Relaxed structures: I4/m Hf5Te4(100) on P4/mbm Hf3Si2(100)

2 cells of Hf5Te4(100) on 3 of Hf3Si2(100), with [001] along [001]; the film is strained by −1.7% and −3.4% in the plane and +2.5% along its normal. The learned potential PET-MAD placed the film on the substrate, for up to three pairs of terminations. DFT then relaxed up to 6 Å on each side of the interface, with the rest of the substrate held and the rest of the film rigid, and the same atoms of each slab alone.

The interface (66 Hf, 24 Si and 24 Te atoms), relaxed in r2SCAN+rVV10:
114
Lattice="3.6444 0 0 0 20.9594 0 0 0 44.8" pbc="T T F"
Si 0.001 2.727 6.988
Si 0.001 9.714 6.988
Si 0.001 16.7 6.988
Hf 1.821 4.596 7.393
Hf 1.821 11.582 7.393
Hf 1.821 18.568 7.393
Hf 1.821 1.242 8.306
Hf 1.821 8.229 8.306
Hf 1.821 15.215 8.306
Si 0 6.122 8.639
Si 0 13.109 8.639
Si 0 20.095 8.639
Hf 3.643 3.494 9.59
Hf 3.643 10.48 9.59
Hf 3.643 17.467 9.59
Si 0 0.865 10.382
Si 0 7.851 10.382
Si 0 14.837 10.382
Hf 1.822 5.783 10.748
Hf 1.822 12.77 10.748
Hf 1.822 19.756 10.748
Hf 1.822 2.263 11.827
Hf 1.822 9.25 11.827
Hf 1.822 16.236 11.827
Si 0 4.357 12.163
Si 0 11.344 12.163
Si 0 18.33 12.163
Hf 0 0 13.027
Hf 0 6.986 13.027
Hf 0 13.973 13.027
Si 0 2.629 13.892
Si 0 9.615 13.892
Si 0 16.602 13.892
Hf 1.822 4.704 14.237
Hf 1.822 11.69 14.237
Hf 1.822 18.677 14.237
Hf 1.822 1.207 15.304
Hf 1.822 15.182 15.329
Hf 1.822 8.213 15.353
Si 0 20.094 15.62
Si 0 6.112 15.66
Si 0 13.115 15.688
Hf 0 3.466 16.524
Hf 0 17.46 16.478
Hf 0 10.488 16.564
Si 0 0.831 17.39
Si 0 7.824 17.444
Si 0 14.882 17.44
Hf 1.822 19.712 17.619
Hf 1.822 5.742 17.728
Hf 1.822 12.841 17.79
Hf 1.822 2.238 18.77
Hf 1.822 9.31 18.768
Hf 1.822 16.281 18.898
Si 0 18.309 19.015
Si 0 4.271 19.143
Si 0 11.487 19.156
Hf 3.644 20.847 19.993
Hf 3.644 6.764 20.056
Hf 0 14.064 20.157
Te 3.644 9.464 21.024
Hf 1.822 11.664 21.331
Hf 3.644 17.235 21.356
Hf 1.821 1.547 21.794
Te 1.822 19.525 21.829
Hf 1.822 7.918 22.477
Te 3.644 13.273 23.033
Te 3.644 3.053 23.392
Hf 3.644 10.171 23.815
Hf 3.644 20.768 23.769
Te 3.643 17.73 24.391
Te 3.644 7.046 24.47
Hf 1.822 12.216 25.139
Hf 1.822 1.784 25.306
Hf 1.822 8.783 25.953
Hf 1.822 19.247 25.991
Te 1.819 14.911 26.195
Te 1.819 4.451 26.276
Te 0.001 0.266 26.947
Te 0.001 10.746 26.947
Hf 3.641 6.407 27.24
Hf 3.641 16.887 27.24
Hf 3.642 2.968 27.89
Hf 3.642 13.448 27.89
Te 1.821 8.035 28.779
Te 1.821 18.514 28.779
Hf 1.821 4.986 29.325
Hf 1.821 15.465 29.325
Te 1.82 1.935 29.872
Te 1.82 12.414 29.872
Hf 0.003 7.009 30.76
Hf 0.003 17.488 30.76
Hf 3.643 3.561 31.407
Hf 3.643 14.04 31.407
Te 3.641 9.703 31.698
Te 3.641 20.183 31.698
Te 1.823 5.516 32.39
Te 1.823 15.996 32.39
Hf 1.818 1.227 32.704
Hf 1.818 11.707 32.704
Hf 1.819 8.181 33.352
Hf 1.819 18.661 33.352
Te 3.64 2.901 34.271
Te 3.64 13.381 34.271
Hf 3.64 10.246 34.717
Hf 3.64 20.726 34.717
Te 3.641 7.163 35.395
Te 3.641 17.642 35.395
Hf 1.818 1.614 36.057
Hf 1.818 12.094 36.057
Hf 1.817 9.003 36.644
Hf 1.817 19.483 36.644
Te 3.64 0.348 37.908
Te 3.64 10.828 37.908

The strained slab of I4/m Hf5Te4(100) alone (30 Hf and 24 Te atoms), relaxed in r2SCAN+rVV10:
54
Lattice="3.6444 0 0 0 20.9594 0 0 0 30.24" pbc="T T F"
Te 3.642 9.606 6.556
Te 3.642 20.086 6.557
Hf 1.82 0.992 7.771
Hf 1.82 11.471 7.771
Hf 1.82 8.314 8.395
Hf 1.819 18.793 8.395
Te 3.642 2.8 9.056
Te 3.642 13.279 9.056
Hf 3.642 10.193 9.707
Hf 3.642 20.672 9.707
Te 3.642 7.058 10.194
Te 3.642 17.537 10.194
Hf 1.82 1.797 11.098
Hf 1.82 12.277 11.098
Hf 1.82 8.762 11.715
Hf 1.82 19.242 11.715
Te 1.818 4.453 12.049
Te 1.818 14.933 12.049
Te 3.644 0.27 12.745
Te 3.644 10.75 12.745
Hf 3.639 6.411 13.038
Hf 3.639 16.891 13.038
Hf 3.64 2.972 13.688
Hf 3.64 13.452 13.688
Te 1.82 8.039 14.576
Te 1.82 18.518 14.576
Hf 1.819 4.989 15.122
Hf 1.819 15.469 15.122
Te 1.819 1.938 15.669
Te 1.819 12.418 15.669
Hf 0.001 7.013 16.558
Hf 0.001 17.492 16.558
Hf 3.642 3.564 17.204
Hf 3.642 14.044 17.204
Te 3.639 9.707 17.496
Te 3.639 20.187 17.496
Te 1.821 5.52 18.188
Te 1.821 16 18.188
Hf 1.816 1.231 18.502
Hf 1.816 11.71 18.502
Hf 1.817 8.185 19.15
Hf 1.817 18.665 19.15
Te 3.638 2.905 20.068
Te 3.638 13.385 20.068
Hf 3.639 10.25 20.514
Hf 3.639 20.73 20.514
Te 3.639 7.167 21.192
Te 3.639 17.646 21.192
Hf 1.816 1.618 21.854
Hf 1.816 12.097 21.854
Hf 1.815 9.007 22.441
Hf 1.815 19.487 22.441
Te 3.638 0.352 23.706
Te 3.638 10.832 23.706

The interface (66 Hf, 24 Si and 24 Te atoms), relaxed in r2SCAN+rVV10:
114
Lattice="3.6444 0 0 0 20.9594 0 0 0 44.8" pbc="T T F"
Hf 3.643 0.05 6.874
Hf 3.643 7.037 6.874
Hf 3.643 14.023 6.874
Si 3.644 2.673 7.622
Si 3.644 9.66 7.622
Si 3.644 16.646 7.622
Hf 1.821 4.725 8.009
Hf 1.821 11.711 8.009
Hf 1.821 18.698 8.009
Hf 1.822 1.208 9.05
Hf 1.822 8.195 9.05
Hf 1.822 15.181 9.05
Si 0 6.121 9.398
Si 0 13.108 9.398
Si 0 20.094 9.398
Hf 3.643 3.501 10.26
Hf 3.643 10.488 10.26
Hf 3.643 17.474 10.26
Si 0.001 0.863 11.13
Si 0.001 7.85 11.13
Si 0.001 14.836 11.13
Hf 1.822 5.775 11.476
Hf 1.822 12.761 11.476
Hf 1.822 19.747 11.476
Hf 1.822 2.283 12.534
Hf 1.822 9.269 12.534
Hf 1.822 16.256 12.534
Si 0 4.357 12.88
Si 0 11.344 12.88
Si 0 18.33 12.88
Hf 0 0 13.745
Hf 0 6.986 13.745
Hf 0 13.973 13.745
Si 0 2.629 14.609
Si 0 9.615 14.609
Si 0 16.602 14.609
Hf 1.822 4.723 14.968
Hf 1.822 11.701 14.976
Hf 1.822 18.696 14.955
Hf 1.822 1.216 16.025
Hf 1.822 8.186 16.039
Hf 1.822 15.167 16.021
Si 0 6.119 16.422
Si 0 13.101 16.401
Si 0 20.115 16.384
Hf 0 3.492 17.229
Hf 0 10.469 17.234
Hf 0 17.455 17.164
Si 3.644 14.853 18.037
Si 3.644 0.893 18.089
Si 0 7.826 18.141
Hf 1.822 5.734 18.548
Hf 1.822 19.763 18.494
Hf 1.822 12.796 18.563
Hf 1.822 2.446 19.445
Hf 1.822 9.37 19.37
Hf 1.822 16.269 19.393
Si 3.644 18.157 19.667
Si 3.644 4.289 19.948
Si 3.644 11.219 19.863
Te 1.821 0.167 21.072
Te 1.821 14.145 21.234
Hf 3.643 9.076 21.859
Hf 3.643 19.168 22.01
Hf 3.643 1.871 22.444
Hf 3.643 12.24 22.359
Te 1.821 7.259 23.292
Te 1.82 17.537 23.477
Hf 1.821 10.245 23.957
Hf 1.821 20.701 24.009
Te 1.82 2.83 24.455
Te 1.82 13.19 24.528
Hf 3.643 8.143 25.398
Hf 3.643 18.613 25.467
Hf 3.642 1.159 26.034
Hf 3.643 11.6 26.085
Te 3.64 5.471 26.35
Te 3.64 15.937 26.371
Te 1.822 9.648 27.072
Te 1.822 20.127 27.072
Hf 1.817 3.506 27.365
Hf 1.817 13.986 27.365
Hf 1.818 6.946 28.015
Hf 1.818 17.425 28.015
Te 3.642 1.879 28.904
Te 3.642 12.359 28.904
Hf 3.642 4.928 29.45
Hf 3.642 15.408 29.45
Te 3.641 7.979 29.997
Te 3.641 18.459 29.997
Hf 1.823 2.905 30.885
Hf 1.823 13.385 30.885
Hf 1.82 6.354 31.532
Hf 1.82 16.833 31.532
Te 1.817 0.211 31.823
Te 1.817 10.691 31.823
Te 3.643 4.398 32.515
Te 3.643 14.877 32.515
Hf 3.639 8.687 32.829
Hf 3.639 19.167 32.829
Hf 3.64 1.733 33.477
Hf 3.64 12.213 33.477
Te 1.816 7.012 34.395
Te 1.816 17.492 34.395
Hf 1.817 10.147 34.842
Hf 1.817 20.627 34.842
Te 1.817 2.751 35.52
Te 1.817 13.231 35.52
Hf 3.639 8.3 36.182
Hf 3.639 18.78 36.182
Hf 3.638 0.911 36.769
Hf 3.638 11.39 36.769
Te 1.816 9.566 38.033
Te 1.816 20.045 38.033

The interface (66 Hf, 24 Si and 24 Te atoms), relaxed in r2SCAN+rVV10:
114
Lattice="3.6444 0 0 0 20.9594 0 0 0 44.8" pbc="T T F"
Hf 1.819 1.184 6.961
Hf 1.819 8.17 6.961
Hf 1.819 15.157 6.961
Si 3.642 6.174 7.201
Si 3.642 13.161 7.201
Si 3.642 20.147 7.201
Hf 3.641 3.489 7.967
Hf 3.641 10.475 7.967
Hf 3.641 17.462 7.967
Si 3.642 0.877 8.917
Si 3.642 7.863 8.917
Si 3.642 14.85 8.917
Hf 1.821 5.804 9.27
Hf 1.821 12.79 9.27
Hf 1.821 19.777 9.27
Hf 1.821 2.3 10.284
Hf 1.821 9.287 10.284
Hf 1.821 16.273 10.284
Si 3.644 4.351 10.643
Si 3.644 11.338 10.643
Si 3.644 18.324 10.643
Hf 3.641 -0.001 11.525
Hf 3.641 6.985 11.525
Hf 3.641 13.972 11.525
Si 0 2.629 12.366
Si 0 9.615 12.366
Si 0 16.602 12.366
Hf 1.822 4.704 12.712
Hf 1.822 11.69 12.712
Hf 1.822 18.677 12.712
Hf 1.822 1.21 13.785
Hf 1.822 8.197 13.785
Hf 1.822 15.183 13.785
Si 0 6.122 14.131
Si 0 13.109 14.131
Si 0 20.095 14.131
Hf 0 3.487 14.977
Hf 0 10.495 14.996
Hf 0 17.474 14.972
Si 3.644 0.853 15.863
Si 3.644 7.838 15.858
Si 3.644 14.84 15.861
Hf 1.822 5.782 16.235
Hf 1.822 12.807 16.247
Hf 1.822 19.779 16.198
Hf 1.822 9.329 17.156
Hf 1.822 16.319 17.168
Hf 1.822 2.229 17.278
Si 3.644 4.294 17.559
Si 3.644 18.403 17.59
Si 3.644 11.409 17.666
Hf 3.644 20.941 18.543
Hf 3.643 6.934 18.567
Hf 3.643 13.991 18.648
Si 3.644 9.56 19.107
Si 3.644 16.671 19.141
Si 3.643 2.593 19.357
Hf 1.821 4.534 19.479
Hf 1.822 18.624 19.665
Hf 1.821 11.512 19.833
Te 1.821 6.991 20.93
Te 1.82 14.468 20.956
Hf 3.643 9.154 21.602
Hf 3.642 16.783 21.724
Hf 3.643 4.811 21.99
Hf 3.642 12.626 22.227
Te 1.82 18.826 22.814
Te 1.82 9.461 23.708
Te 1.82 3.258 23.844
Hf 1.82 6.326 23.803
Hf 1.82 15.862 23.816
Te 1.819 12.974 24.45
Hf 3.642 18.172 25.077
Hf 3.642 7.936 25.419
Hf 3.642 4.396 25.839
Hf 3.642 14.78 25.913
Te 3.64 20.946 26.107
Te 3.64 10.56 26.393
Te 1.821 6.331 26.944
Te 1.821 16.811 26.944
Hf 1.817 1.992 27.236
Hf 1.817 12.472 27.236
Hf 1.818 9.033 27.886
Hf 1.818 19.512 27.886
Te 3.642 3.619 28.775
Te 3.642 14.099 28.775
Hf 3.641 0.57 29.321
Hf 3.641 11.05 29.321
Te 3.64 7.999 29.868
Te 3.64 18.479 29.868
Hf 1.823 2.593 30.756
Hf 1.823 13.073 30.756
Hf 1.819 9.625 31.403
Hf 1.819 20.105 31.403
Te 1.817 5.288 31.695
Te 1.817 15.768 31.695
Te 3.643 1.101 32.386
Te 3.643 11.581 32.386
Hf 3.638 7.291 32.701
Hf 3.638 17.771 32.701
Hf 3.639 3.766 33.349
Hf 3.639 14.245 33.349
Te 1.816 8.966 34.267
Te 1.816 19.446 34.267
Hf 1.816 5.831 34.713
Hf 1.816 16.311 34.713
Te 1.817 2.747 35.391
Te 1.817 13.227 35.391
Hf 3.638 7.678 36.053
Hf 3.638 18.158 36.053
Hf 3.637 4.588 36.64
Hf 3.637 15.068 36.64
Te 1.816 6.413 37.905
Te 1.816 16.892 37.905
